Crystal record: TaTe2Br2 (C2/m)

The starting structure is a guess, made by putting other elements into a structure that a learned potential had relaxed, and scaling its cell.

The geometry is from PBEsol (our DFT code, 420 eV cutoff) under symmetry constraints. Single-point runs followed with the hybrid HSE06 (our DFT code) and the hybrid HISS (our DFT code).

Computing times, on virtual CPUs of a shared AMD EPYC server
Method | k-points | One run
PBEsol (our DFT code) | 5×5×4 | 39 s on 1 CPU
r2SCAN (VASP) | 5×5×4 | not given
OFR2 (VASP) | 5×5×4 | not given
HSE06 (our DFT code) | 5×5×4 | 69 s on 4 CPUs
HISS (our DFT code) | 5×5×4 | 76 s on 4 CPUs
One run is the wall time to compute the 10-atom cell from scratch, at fixed geometry with those k-points, plus any analysis of its bands, orbitals and charges, which differs between methods.

The formation energy's elemental references include the Br2 molecule. HSE06 tends to make a metal's bands too wide and its moments too large, so a GGA is often nearer to measurement. HISS tends to make a metal's bands too wide and its moments too large, so a GGA is often nearer to measurement. HISS is a doubly range-separated hybrid on PBE, with exact exchange only at middle range. The density of states is a broadened average over interpolated bands, and can be 20% or more from the value at the Fermi level itself.

Property | Method and value
Formation energy (eV/atom) | PBEsol gives −0.599
Volume per atom (Å³) | PBEsol gives 27.36
Bulk modulus (GPa) | PBEsol gives 31
Density of states at E_F (states/eV per atom) | PBEsol gives 0.38, HSE06 gives 0.30, HISS gives 0.26
Shear modulus (GPa) | PBEsol gives 16
Debye temperature from elasticity (K) | PBEsol gives 163
Highest phonon at Γ (cm⁻¹) | PBEsol gives 217

It has no band gap in PBEsol, and the states at the Fermi level are mainly Ta d and Te p. It has none in HSE06 or HISS either. The machine-learned potential PET-OMat-S has no result, as it relaxes the parent to another structure.

At 0 K, PBEsol finds no imaginary vibration at the zone centre.

data_TaTe2Br2
_symmetry_space_group_name_H-M 'C2/m'
_symmetry_Int_Tables_number 12
_cell_length_a 6.638
_cell_length_b 12.315
_cell_length_c 7.417
_cell_angle_alpha 90
_cell_angle_beta 115.5
_cell_angle_gamma 90
loop_
_atom_site_label
_atom_site_fract_x
_atom_site_fract_y
_atom_site_fract_z
Br1 0.29 0.2834 0.221
Te1 0.1318 0 0.3518
Te2 0.3906 0 0.1419
Ta1 0 0.1286 0